Relaxed structures: amorphous SiO2/HfO2 with an oxide layer of 75% Bi and 25% Th

Each slab has the added oxide between SiO2 below and HfO2 above. Learned potentials melted, quenched and relaxed it. DFT then relaxed only its middle, for up to 12 steps.

A slab (Bi6Hf24O109Si24Th2), relaxed in r2SCAN:
165
Lattice="10.5 0 0 0 10.5 0 0 0 30" pbc="T T F"
O 8.882 0.385 5.2
O 0.942 1.291 5.293
O 3.593 0.827 5.427
O 0.524 9.231 5.423
O 6.196 0.616 5.512
O 0.556 6.672 5.654
Si 10.387 0.167 5.78
O 2.601 3.229 5.935
Si 7.65 1.052 6.046
Si 2.325 1.642 6.036
O 7.774 2.646 5.993
O 9.667 4.363 6.151
O 2.803 8.039 6.159
O 5.389 7.23 6.342
Si 1.197 8.036 6.275
Si 4.857 0.524 6.411
O 7.023 5.058 6.416
O 4.294 5.002 6.747
Si 0.125 5.529 6.721
Si 8.195 3.984 6.772
Si 5.708 5.776 7.004
Si 4.173 8.086 7.02
O 4.696 9.592 7.112
Si 2.924 4.26 7.151
O 10.269 0.291 7.39
O 1.544 5.079 7.381
O 7.701 0.554 7.598
O 2.305 1.253 7.639
O 4.858 1.587 7.669
O 9.619 6.216 7.815
O 0.794 8.129 7.873
O 8.791 8.791 8.295
Si 8.999 10.402 8.3
O 8.339 3.732 8.369
Si 3.509 1.893 8.546
O 3.883 7.493 8.513
O 3.242 3.494 8.556
O 5.988 5.991 8.591
Si 9.894 7.629 8.551
Si 5.065 6.97 9.537
O 9.287 0.484 9.763
Si 8.669 3.868 9.95
O 3.366 1.269 10.031
O 5.874 8.317 10.042
O 10.031 7.234 10.099
O 10.228 3.744 10.348
O 8.133 5.346 10.453
O 7.887 2.577 10.643
O 4.472 6.168 10.778
Si 8.37 1.053 10.968
O 7.162 10.466 11.13
Si 8.905 6.618 11.159
Si 6.748 8.887 11.296
Bi 1.047 5.022 11.406
O 8.056 7.958 11.474
Si 2.988 1.58 11.612
O 3.268 3.143 11.843
O 1.456 1.073 12.032
O 9.281 1.079 12.315
O 9.867 6.058 12.322
O 3.953 0.599 12.513
Th 4.91 4.719 12.484
O 5.835 8.815 12.643
Bi 3.775 9.007 12.689
O 6.706 6.05 12.781
O 6.18 2.933 13.007
Si 0.215 0.765 13.051
O 2.917 5.885 13.239
O 0.975 4.103 13.317
O 0.223 9.661 13.485
Si 2.103 4.871 14.225
O 0.179 1.683 14.39
Bi 9.055 3.432 14.358
Bi 5.781 1.593 14.487
Hf 7.226 6.601 14.507
O 8.483 8.312 14.62
O 3.375 3.885 14.705
O 4.086 9.177 14.735
Si 10.017 8.886 14.757
O 5.743 4.984 14.945
O 8.725 5.505 15.169
O 0.443 7.718 15.397
O 1.41 5.432 15.532
O 7.492 2.331 15.599
Si 4.518 4.332 15.793
O 5.93 7.459 15.813
Si 5.251 8.934 15.848
O 6.495 9.977 15.834
O 9.811 10.009 15.93
O 10.065 3.644 16.252
O 4.976 2.85 16.407
Hf 10.224 5.849 16.603
Bi 2.304 7.912 16.711
Bi 0.292 1.725 16.776
O 4.051 5.358 16.933
Hf 8.167 9.346 16.869
O 4.455 9.077 17.247
O 8.997 7.433 17.251
Hf 6.788 2.452 17.672
O 8.006 0.713 17.781
O 7.691 4.232 17.862
O 1.38 6.399 17.882
O 1.954 2.493 18.001
O 1.565 9.392 18.005
Th 5.746 5.978 18.31
O 6.975 8.329 18.27
O 5.301 1.064 18.414
Hf 3.89 2.477 18.772
O 5.387 3.796 18.766
O 9.765 5.639 18.752
O 9.821 2.397 18.89
O 9.449 9.37 19.021
Hf 5.421 9.489 19.024
Hf 8.768 7.446 19.371
O 4.907 7.603 19.515
Hf 8.765 0.682 19.731
Hf 8.747 4.082 19.653
Hf 1.262 5.889 19.839
O 2.926 1.024 19.883
O 7.423 2.402 19.879
O 2.806 4.051 19.869
Hf 1.061 9.237 19.888
Hf 1.177 2.429 19.991
O 7.396 5.915 19.995
O 2.467 7.655 19.977
O 7.042 9.968 20.131
O 0.047 7.489 20.335
O 0.276 0.615 20.38
O 0.227 4.169 20.49
O 4.749 2.464 21.089
O 4.696 9.542 21.057
O 4.756 5.861 21.189
Hf 3.731 7.649 21.555
O 8.153 7.8 21.581
O 8.236 0.813 21.712
O 8.157 4.162 21.655
O 2.25 9.534 21.728
Hf 3.728 0.736 21.779
O 2.266 2.454 21.82
Hf 3.756 4.202 21.774
O 2.283 5.889 21.756
Hf 6.677 2.465 22.04
Hf 6.676 5.969 22.04
Hf 6.677 9.466 22.043
O 5.787 0.716 22.665
O 10.262 2.456 22.696
O 5.788 4.216 22.658
O 10.261 5.962 22.699
O 5.786 7.716 22.666
O 10.261 9.46 22.708
Hf 9.198 0.714 23.412
Hf 9.2 4.215 23.4
Hf 9.199 7.714 23.408
O 2.839 0.712 23.586
Hf 1.512 2.461 23.633
O 2.841 4.216 23.584
Hf 1.513 5.963 23.635
O 2.843 7.714 23.596
Hf 1.514 9.46 23.638
O 7.984 2.464 23.759
O 7.982 5.958 23.755
O 7.982 9.46 23.765
O 0.473 0.715 24.482
O 0.474 4.209 24.472
O 0.472 7.709 24.48

A slab (Bi6Hf24O109Si24Th2), relaxed in r2SCAN:
165
Lattice="10.5 0 0 0 10.5 0 0 0 30" pbc="T T F"
O 8.595 2.858 5.352
O 0.786 3.398 5.528
O 10.207 0.818 5.616
O 5.875 2.416 5.673
O 2.65 5.409 5.69
O 3.262 2.797 5.826
O 3.583 8.041 5.9
O 1.741 9.798 5.892
Si 10.053 2.413 5.954
O 4.184 0.282 6.112
Si 2.167 3.931 6.231
Si 7.246 3.088 6.253
O 9.866 8.601 6.31
Si 4.482 1.883 6.357
Si 0.245 10.005 6.426
O 7.181 4.684 6.535
O 5.073 6.066 6.464
Si 3.532 6.531 6.504
O 7.477 7.368 6.502
Si 3.209 9.513 6.487
Si 6.567 6.095 7.038
Si 8.673 8.107 7.334
O 10.048 2.59 7.564
O 7.49 2.323 7.662
O 4.572 2.184 7.946
O 2.063 4.099 7.865
O 2.935 6.519 8.024
O 0.291 10.341 8.016
O 3.147 9.309 8.09
O 8.343 9.506 8.129
Si 8.811 2.454 8.584
O 8.938 7.068 8.603
O 6.499 6.269 8.659
Si 2.335 5.307 8.936
Si 9.527 10.202 9.026
O 8.997 1.139 9.489
Si 4.622 1.596 9.503
O 8.934 3.676 9.621
O 3.724 5.082 9.745
Si 7.696 6.773 9.654
Si 3.287 9.291 9.665
O 3.738 0.306 9.918
O 1.279 5.644 10.117
O 4.453 8.279 10.099
O 6.081 1.354 10.222
O 9.864 9.375 10.318
O 3.807 2.641 10.378
O 1.948 8.882 10.478
O 7.013 7.917 10.567
O 8.266 5.794 10.8
Si 3.954 4.101 10.978
Si 8.913 4.337 11.085
Si 5.587 8.304 11.25
Si 0.536 8.89 11.287
O 5.334 4.378 11.683
Si 1.333 5.168 11.709
Si 6.185 0.83 11.802
O 2.586 4.149 11.889
O 10.363 4.488 11.865
O 0.034 7.501 11.873
O 5.758 9.774 11.851
O 7.991 3.67 12.197
O 7.618 0.925 12.545
O 5.07 7.342 12.454
O 0.656 9.98 12.504
O 5.117 1.641 12.697
Bi 6.503 5.24 13.126
O 1.63 6.03 13.095
Bi 3.318 1.618 13.613
O 3.001 9.929 13.729
Bi 10.296 6.825 13.917
Si 1.378 9.828 13.945
Bi 8.407 2.191 13.973
Th 3.614 7.249 14.233
O 4.643 5.264 14.295
O 1.175 8.324 14.548
O 6.732 3.523 14.617
O 0.838 0.531 14.869
O 4.39 1.781 15.38
O 5.254 7.874 15.454
O 8.81 0.64 15.588
O 7.71 6.759 15.621
O 0.246 5.398 15.786
Hf 5.092 3.865 15.902
O 3.089 4.046 16.119
Si 10.298 0.507 16.202
Si 6.301 7.058 16.41
O 2.444 6.987 16.58
O 2.99 9.964 16.701
Bi 8.799 5.232 16.801
O 5.758 5.559 16.809
Bi 4.846 0.34 16.913
O 0.213 9.67 17.034
O 0.159 1.848 17.081
Hf 1.886 5.139 17.08
O 5.809 2.706 17.38
Hf 1.882 8.649 17.583
O 6.42 7.98 17.746
O 9.367 6.851 17.942
O 0.48 4.547 18.512
O 4.04 1.231 18.823
O 8.578 3.657 18.771
Hf 10.322 2.527 18.898
O 2.947 4.843 18.918
O 3.528 8.373 18.974
O 6.6 0.539 19.254
Hf 5.764 2.397 19.307
O 0.913 8.061 19.398
O 9.675 0.859 19.671
O 5.962 4.463 19.685
Hf 9.376 7.562 19.717
Th 5.986 8.33 19.843
O 1.663 2.592 20.073
O 7.649 6.487 20.143
O 8.17 9.15 20.303
Hf 1.074 4.73 20.422
Hf 4.159 4.886 20.425
Hf 3.004 1.14 20.542
Hf 8.007 4.472 20.495
Hf 8.043 0.678 20.58
Hf 2.571 8.212 20.668
O 7.231 2.568 20.83
O 4.398 2.827 20.94
O 9.958 3.398 20.947
O 10.104 6.104 20.931
O 1.863 10.085 20.853
O 2.292 6.183 20.993
O 4.869 6.651 21.003
O 4.652 9.842 21.037
O 3.474 1.141 22.628
O 8.725 1.147 22.622
O 3.471 4.645 22.625
O 8.719 4.646 22.623
O 3.473 8.145 22.628
O 8.722 8.138 22.625
O 0.75 1.14 22.824
O 6.002 1.141 22.814
O 0.748 4.641 22.828
O 5.998 4.641 22.816
O 0.75 8.135 22.826
O 6 8.142 22.816
Hf 4.884 2.89 23.106
Hf 10.136 2.89 23.109
Hf 4.884 6.391 23.105
Hf 10.134 6.388 23.115
Hf 4.883 9.892 23.11
Hf 10.137 9.888 23.108
Hf 2.221 1.138 24.213
Hf 7.471 1.141 24.205
Hf 2.222 4.639 24.214
Hf 7.468 4.64 24.206
Hf 2.221 8.137 24.215
Hf 7.469 8.14 24.207
O 1.073 2.889 24.64
O 3.514 2.89 24.579
O 6.321 2.891 24.632
O 8.762 2.893 24.578
O 1.075 6.388 24.646
O 3.517 6.391 24.582
O 6.322 6.391 24.631
O 8.763 6.39 24.587
O 1.073 9.887 24.638
O 3.515 9.893 24.585
O 6.323 9.891 24.633
O 8.763 9.894 24.575

A slab (Bi6Hf24O109Si24Th2), relaxed in r2SCAN:
165
Lattice="10.5 0 0 0 10.5 0 0 0 30" pbc="T T F"
O 2.804 2.815 5.505
O 8.186 3.61 5.487
O 4.209 0.537 5.716
O 5.684 2.677 5.653
O 9.304 6.249 5.743
O 0.268 4.088 5.827
O 7.726 0.898 5.871
O 0.856 7.983 5.928
Si 4.201 2.12 6.079
O 6.186 9.282 6.149
Si 7.235 2.443 6.161
Si 9.264 4.665 6.16
O 3.549 8.567 6.236
O 8.827 8.846 6.17
Si 1.425 3.113 6.397
Si 9.853 7.605 6.479
Si 4.667 9.713 6.537
Si 7.643 9.903 6.562
O 0.707 1.694 6.791
Si 2.077 8.446 6.912
O 1.689 9.894 7.516
O 4.124 2.274 7.684
O 8.797 4.752 7.715
O 7.365 2.613 7.784
O 1.978 3.761 7.782
Si 0.971 0.713 8.074
O 2.145 7.383 8.144
O 10.065 7.369 8.106
O 4.688 10.034 8.126
O 7.71 10.076 8.173
Si 2.926 2.761 8.651
Si 7.881 3.848 8.701
O 10.11 0.345 8.837
O 1.993 1.491 9.081
Si 0.854 7.152 9.109
Si 8.722 10.265 9.393
O 9.262 3.477 9.627
O 6.723 4.356 9.645
Si 5.07 10.091 9.731
O 0.475 5.713 9.823
O 3.297 3.531 10.013
O 5.853 8.705 10.033
O 8.505 8.788 10.058
O 0.845 8.255 10.312
O 5.864 0.873 10.412
O 8.379 0.978 10.378
Si 10.144 4.486 10.558
O 7.197 6.468 10.634
O 3.7 10.15 10.611
Si 7.186 8.041 10.685
Si 7.142 4.84 11.182
Si 7.147 1.443 11.297
Si 2.522 3.404 11.444
O 0.906 3.746 11.362
O 8.875 4.931 11.572
O 7.096 2.994 11.71
Si 0.658 8.809 11.834
Si 3.032 0.288 11.937
O 2.771 1.894 11.96
O 1.558 10.142 12.04
O 9.701 9.434 12.201
O 7.209 8.474 12.265
O 5.975 5.138 12.354
O 3.3 4.387 12.481
O 7.465 0.537 12.676
O 1.14 7.706 12.906
Si 8.241 9.575 12.88
Si 4.64 4.911 13.304
O 3.773 10.454 13.356
O 4.11 6.327 13.92
Bi 8.406 4.693 14.182
O 8.371 9.221 14.422
O 5.056 3.892 14.512
Bi 5.213 8.325 14.535
Th 1.762 6.663 14.74
Bi 5.448 1.758 14.779
O 9.967 5.989 14.769
Bi 2.139 10.421 15.02
O 3.145 8.592 15.319
O 3.403 1.609 15.546
O 9 3.115 15.477
O 2.434 4.79 15.776
O 7.567 5.742 15.801
O 6.038 9.974 15.949
Bi 8.139 10.494 16.131
O 0.466 7.898 16.278
O 5.601 7.449 16.387
O 0.738 2.331 16.539
O 6.368 2.09 16.619
Hf 9.126 6.808 16.637
Hf 2.683 3.151 16.663
Si 9.9 3.311 16.776
O 8.107 8.523 16.984
O 10.131 4.877 17.191
O 1.724 10.42 17.325
Bi 5.984 5.494 17.411
Hf 6.151 8.785 17.935
O 4.222 2.996 17.96
Hf 1.051 8.643 18.108
O 9.408 2.613 18.189
O 7.376 0.147 18.272
O 7.748 6.287 18.329
O 2.149 6.769 18.253
O 1.608 3.576 18.471
O 4.846 10.32 18.492
Hf 0.642 1.329 18.569
Hf 6.042 1.719 18.602
O 10.079 7.152 18.606
O 10.067 10.129 18.607
O 5.055 7.143 18.704
Hf 0.786 5.435 18.922
O 6.882 3.577 19.039
O 2.282 8.815 19.71
O 2.188 1.276 19.777
O 7.337 8.601 19.767
Th 3.346 3.447 20.023
Hf 3.546 6.975 20.021
Hf 8.556 10.276 20.032
Hf 8.511 3.142 20.068
Hf 8.612 7.062 20.072
Hf 3.618 10.306 20.09
O 7.413 1.48 20.314
O 9.64 5.076 20.333
O 9.987 1.606 20.444
O 2.05 5.392 20.417
O 4.745 1.611 20.486
O 4.654 5.232 20.572
O 4.616 8.633 20.698
O 9.756 8.617 20.666
O 3.475 3.374 22.226
O 8.726 3.382 22.229
O 3.48 6.88 22.225
O 8.728 6.878 22.23
O 3.478 10.385 22.229
O 8.729 10.379 22.23
O 0.753 3.379 22.425
O 6.004 3.377 22.423
O 0.756 6.878 22.419
O 6.006 6.88 22.426
O 0.755 10.378 22.427
O 6.008 10.379 22.42
Hf 4.889 1.627 22.713
Hf 10.142 1.628 22.713
Hf 4.893 5.128 22.709
Hf 10.14 5.129 22.713
Hf 4.894 8.63 22.711
Hf 10.142 8.627 22.714
Hf 2.227 3.377 23.812
Hf 7.474 3.377 23.813
Hf 2.228 6.877 23.808
Hf 7.478 6.878 23.816
Hf 2.228 10.378 23.815
Hf 7.477 10.378 23.813
O 1.079 1.629 24.241
O 3.521 1.63 24.189
O 6.328 1.628 24.239
O 8.769 1.631 24.184
O 1.081 5.131 24.238
O 3.522 5.127 24.179
O 6.33 5.128 24.238
O 8.771 5.13 24.188
O 1.081 8.626 24.239
O 3.522 8.63 24.181
O 6.331 8.632 24.241
O 8.772 8.628 24.186

A slab (Bi6Hf24O109Si24Th2), relaxed in r2SCAN:
165
Lattice="10.5 0 0 0 10.5 0 0 0 30" pbc="T T F"
O 7.322 1.73 5.41
O 6.641 9.567 5.49
O 9.236 10.458 5.519
O 0.609 8.67 5.635
O 7.77 4.581 5.728
O 7.495 7.1 5.676
O 1.306 0.767 5.878
O 10.034 6.24 5.941
Si 7.697 0.242 5.962
O 2.22 6.694 6.135
O 4.83 7.526 6.077
Si 6.352 8.117 6.222
Si 0.179 10.134 6.173
O 3.028 2.708 6.349
Si 7.357 3.101 6.316
Si 8.454 5.959 6.318
O 4.219 4.967 6.438
Si 0.727 7.261 6.436
Si 3.73 6.478 6.702
O 5.844 3.1 6.934
Si 1.938 1.7 7.051
Si 4.263 3.494 7.105
O 8.655 2.882 7.245
O 7.672 0.173 7.596
O 6.643 8.289 7.805
O 0.143 10.117 7.803
O 0.671 2.4 7.851
O 8.443 6.073 7.951
O 0.541 7.594 8.036
O 2.887 0.908 8.137
O 3.634 6.554 8.3
Si 9.725 2.888 8.432
Si 7.491 9.409 8.605
O 3.903 3.24 8.697
Si 0.024 8.908 8.884
O 8.898 8.777 8.991
O 10.012 4.357 9.067
Si 8.875 5.438 9.343
Si 3.424 1.837 9.414
O 6.589 2.149 9.845
O 9.121 2.155 9.758
O 7.659 4.512 9.91
Si 4.005 6.744 9.873
O 6.717 9.948 9.923
O 4.466 0.766 10.048
O 5.526 7.088 10.286
Si 7.852 2.969 10.407
O 9.469 6.465 10.393
Si 6.02 0.789 10.49
O 3.026 7.896 10.469
O 0.344 8.815 10.472
O 3.632 5.324 10.58
O 2.489 2.142 10.753
Si 9.751 7.778 11.282
O 8.371 8.38 11.743
Bi 2.797 9.435 11.794
O 7.952 3.086 12.018
O 5.4 3.894 12.033
O 6.199 0.941 12.066
Si 4.108 4.93 12.07
Th 6.322 7.478 12.331
Si 2.45 2.476 12.383
O 0.161 7.259 12.524
O 2.916 3.994 12.665
O 4.746 9.249 12.721
Si 6.785 3.883 12.867
O 4.527 6.197 12.94
O 1.102 2.265 13.229
O 7.272 5.398 13.171
O 3.423 1.518 13.366
O 2.073 8.71 13.666
Bi 5.316 0.492 13.83
Si 0.661 7.997 13.885
O 10.057 9.233 14.142
O 7.811 0.264 14.234
O 6.658 2.989 14.235
O 7.514 8.114 14.311
Si 8.48 9.355 14.63
Bi 9.045 5.869 14.765
Bi 8.615 2.202 14.953
O 0.511 7.001 15.138
Hf 1.739 2.21 15.213
O 0.306 1.069 15.941
O 1.464 3.979 15.937
O 8.792 4.201 16.047
O 5.602 7.553 16.101
O 8.609 9.349 16.293
O 3.084 1.521 16.523
O 8.372 6.658 16.548
Bi 5.357 3.379 16.57
O 3.978 5.248 16.692
Bi 0.471 9.552 16.653
O 7.573 1.751 16.764
Si 4.407 6.826 16.887
O 2.979 7.577 17.043
Hf 7.217 8.101 17.247
Hf 1.917 5.186 17.474
O 6.424 4.315 18.079
O 0.216 6.117 18.141
Th 8.643 4.965 18.261
Hf 8.415 1.049 18.432
O 4.673 2.592 18.386
O 4.978 6.999 18.436
O 1.985 9.838 18.36
O 9.975 10.263 18.406
Hf 3.229 1.202 18.537
O 9.511 2.82 18.62
O 7.173 9.765 18.587
O 4.455 10.078 18.622
O 1.822 3.639 18.677
O 7.548 7.033 18.944
Hf 3.322 8.28 19.026
O 2.492 6.322 19.271
O 7.074 1.528 19.837
O 1.817 1.335 19.967
Hf 0.47 2.922 20.022
Hf 5.862 3.23 20.009
Hf 6.019 6.341 20.116
Hf 0.717 6.716 20.125
Hf 0.655 10.055 20.088
Hf 5.855 10.28 20.053
O 7.277 4.732 20.312
O 4.616 1.364 20.545
O 4.689 4.835 20.526
O 10.23 4.865 20.482
O 4.929 8.345 20.529
O 9.975 8.311 20.501
O 1.98 8.456 20.481
O 9.859 1.202 20.586
O 0.627 3.079 22.2
O 5.875 3.084 22.193
O 0.629 6.584 22.198
O 5.877 6.58 22.191
O 0.628 10.081 22.203
O 5.878 10.081 22.192
O 3.346 3.082 22.384
O 8.601 3.083 22.392
O 3.351 6.582 22.392
O 8.599 6.585 22.387
O 3.35 10.084 22.385
O 8.603 10.082 22.393
Hf 4.466 1.334 22.672
Hf 9.718 1.333 22.684
Hf 4.464 4.831 22.674
Hf 9.714 4.835 22.678
Hf 4.466 8.334 22.672
Hf 9.718 8.332 22.683
Hf 1.88 3.08 23.782
Hf 7.127 3.082 23.779
Hf 1.88 6.582 23.783
Hf 7.127 6.581 23.777
Hf 1.885 10.081 23.784
Hf 7.13 10.08 23.779
O 5.834 1.335 24.146
O 5.83 4.832 24.149
O 5.834 8.333 24.147
O 0.586 1.333 24.16
O 3.03 1.332 24.201
O 8.275 1.332 24.205
O 0.582 4.836 24.151
O 3.025 4.828 24.203
O 8.272 4.834 24.202
O 0.588 8.331 24.158
O 3.03 8.335 24.202
O 8.276 8.33 24.205

A slab (Bi6Hf24O109Si24Th2), relaxed in r2SCAN:
165
Lattice="10.5 0 0 0 10.5 0 0 0 30" pbc="T T F"
O 2.17 0.05 5.43
O 9.89 1.242 5.389
O 4.675 0.869 5.455
O 7.197 1.579 5.632
O 4.207 8.718 5.791
O 5.341 3.475 5.91
Si 0.76 0.581 6.082
Si 3.661 10.243 6.06
Si 5.706 1.906 6.175
O 4.379 6.017 6.169
O 2.787 3.875 6.271
Si 8.631 1.666 6.382
Si 4.265 4.461 6.624
Si 4.683 7.5 6.782
O 0.191 9.733 6.789
O 0.354 4.46 6.94
O 1.183 1.843 7.008
O 8.65 3.185 6.971
O 6.298 7.531 7.043
Si 1.56 3.396 7.219
O 8.454 5.859 7.346
O 8.646 0.603 7.625
Si 9.352 4.511 7.575
O 3.704 10.429 7.685
O 5.608 1.663 7.792
Si 7.62 7.162 7.93
O 8.622 8.437 7.927
Si 9.533 9.768 7.932
O 3.813 7.754 8.138
O 4.452 4.374 8.248
Si 4.726 0.668 8.715
O 2.054 3.38 8.764
O 9.582 4.357 9.171
O 10.279 9.996 9.338
Si 3.261 4.306 9.369
O 7.276 6.747 9.463
Si 3.091 7.384 9.534
O 2.74 5.821 9.613
O 1.644 8.106 9.55
O 3.637 1.353 9.722
O 5.759 10.4 9.671
Bi 8.483 2.749 10.166
Si 0.828 9.257 10.325
O 3.902 3.769 10.713
O 4.023 7.862 10.785
Si 7.481 6.028 10.904
O 1.929 10.233 10.936
O 7.385 4.415 11.029
Si 3.039 0.877 11.158
Si 5.897 0.11 11.317
O 10.063 2.152 11.394
O 10.401 8.682 11.503
O 6.045 6.427 11.671
O 8.802 6.569 11.671
O 6.271 9.069 11.743
O 6.874 1.268 11.785
O 4.367 0.353 11.94
Si 5.205 7.855 11.908
O 2.231 1.929 12.085
O 1.015 4.184 12.145
Si 0.76 2.596 12.368
Bi 4.988 4.282 12.392
Si 9.932 7.458 12.42
O 0.8 6.666 12.833
Si 1.646 5.289 13.126
O 3.263 5.4 13.1
O 4.715 7.857 13.422
O 9.275 8.144 13.738
O 0.343 2.293 13.928
O 6.19 5.299 14.27
O 1.22 4.87 14.655
O 5.141 2.955 14.766
Bi 6.808 1.102 14.95
Si 6.206 4.093 15.34
Si 8.781 7.687 15.256
Bi 0.157 10.412 15.273
O 7.597 3.227 15.351
Th 5.151 7.077 15.406
O 7.218 7.962 15.433
O 8.858 0.963 15.501
O 9.287 6.149 15.483
Th 9.955 3.247 15.786
O 2.965 7.979 15.833
O 3.274 0.14 16.094
Bi 0.892 6.486 16.067
O 9.782 8.626 16.207
Bi 3.784 2.178 16.507
O 5.702 4.79 16.714
O 5.782 1.338 16.808
O 0.615 1.417 16.753
Si 3.392 9.199 16.842
O 4.986 8.711 17.013
O 0.574 4.662 17.056
O 2.362 9.261 18.138
O 4.448 2.818 18.544
O 9.722 3.041 18.573
O 1.877 6.503 18.645
O 7.105 6.638 18.578
O 7.217 10.061 18.618
O 7.002 3.104 18.717
O 4.617 6.56 18.666
O 9.919 6.62 18.742
O 1.803 3.088 18.757
O 10.187 10.034 18.786
Hf 0.53 1.45 18.873
Hf 5.965 4.912 18.877
O 4.699 10.168 18.898
Hf 6.004 1.277 18.988
Hf 5.934 8.373 18.956
Hf 0.7 4.816 19.101
Hf 0.698 8.225 19.081
O 2.132 1.071 20.097
Hf 3.268 2.993 20.203
Hf 8.44 3.096 20.202
Hf 3.301 6.514 20.18
Hf 8.481 6.612 20.18
Hf 8.582 10.063 20.167
Hf 3.31 9.97 20.256
O 7.377 4.895 20.399
O 7.406 8.351 20.44
O 7.428 1.289 20.457
O 4.681 4.711 20.53
O 2.176 4.805 20.523
O 2.106 8.289 20.517
O 9.92 1.391 20.614
O 4.687 8.258 20.633
O 4.667 1.391 20.699
O 9.881 4.763 20.653
O 9.914 8.309 20.681
O 8.778 3.044 22.32
O 3.527 3.051 22.324
O 3.52 6.56 22.328
O 8.772 6.554 22.32
O 3.518 10.058 22.325
O 8.768 10.055 22.318
O 0.805 3.052 22.512
O 6.055 3.053 22.512
O 0.798 6.554 22.519
O 6.047 6.555 22.521
O 0.796 10.055 22.519
O 6.046 10.053 22.52
Hf 4.933 1.305 22.807
Hf 10.184 1.304 22.804
Hf 4.938 4.802 22.808
Hf 10.189 4.8 22.803
Hf 4.931 8.306 22.813
Hf 10.183 8.305 22.805
Hf 7.522 3.049 23.903
Hf 2.271 3.052 23.906
Hf 2.269 6.554 23.91
Hf 7.521 6.552 23.905
Hf 2.267 10.056 23.909
Hf 7.519 10.053 23.905
O 1.119 1.308 24.334
O 3.562 1.305 24.281
O 6.372 1.306 24.333
O 8.812 1.299 24.278
O 1.125 4.802 24.332
O 3.565 4.803 24.277
O 6.377 4.801 24.333
O 8.816 4.799 24.271
O 1.119 8.305 24.332
O 3.56 8.31 24.285
O 6.372 8.303 24.335
O 8.812 8.304 24.275
